Relaxed structures from a DFT study of the aqueous cleavage of the Ge-H bond of Ge(GeH3)2(SiH3)-H (a cluster model of SiGe) by water; 3 further explicit waters

They can include metastable forms and fragments. Learned potentials proposed many of the starting structures.

The reactants' complex (3 Ge, 18 H, 4 O and 1 Si atoms, singlet), relaxed in B3LYP-D4 in a continuum of water:
26
pbc="F F F"
Si 0.378 -1.104 3.463
Ge 0.198 -0.031 1.336
Ge -1.781 1.395 1.293
Ge 2.187 1.312 0.898
H 0.062 -1.112 0.242
O 1.621 -0.648 -2.438
O -0.202 1.392 -2.267
O -2.255 -0.429 -2.038
O -0.425 -2.48 -2.292
H 0.51 -0.08 4.532
H -0.829 -1.925 3.752
H 1.569 -1.994 3.521
H -3.045 0.576 0.948
H -1.633 2.515 0.242
H -1.998 2.057 2.671
H 2.499 2.199 2.122
H 1.971 2.236 -0.318
H 3.419 0.424 0.622
H 0.372 -1.896 -2.348
H 1.037 0.152 -2.398
H -0.083 1.855 -1.423
H -0.316 -2.97 -1.464
H 2.058 -0.6 -3.301
H -2.644 -0.437 -1.15
H -0.997 0.819 -2.133
H -1.671 -1.227 -2.072

The products' complex (3 Ge, 18 H, 4 O and 1 Si atoms, singlet), relaxed in B3LYP-D4 in a continuum of water:
26
pbc="F F F"
Si -2.357 1.79 -1.202
Ge -0.808 0.857 0.368
Ge -0.754 1.964 2.549
Ge -1.038 -1.568 0.648
H -1.225 -1.774 -3.179
O 0.827 1.199 -0.431
O 1.608 -0.776 -2.121
O 2.703 0.367 1.42
O 2.721 -2.036 0.059
H -2.173 1.159 -2.534
H -2.144 3.256 -1.329
H -3.745 1.541 -0.735
H -0.494 3.477 2.396
H 0.378 1.355 3.404
H -2.092 1.76 3.287
H -0.895 -2.311 -0.695
H -2.429 -1.884 1.238
H 0.035 -2.099 1.621
H 2.042 -2.601 0.458
H -0.994 -1.519 -3.859
H 2.299 -1.679 -0.763
H 0.82 -1.198 -2.496
H 2.168 0.279 2.224
H 1.26 -0.019 -1.581
H 2.74 -0.542 1.031
H 1.545 1.003 0.221
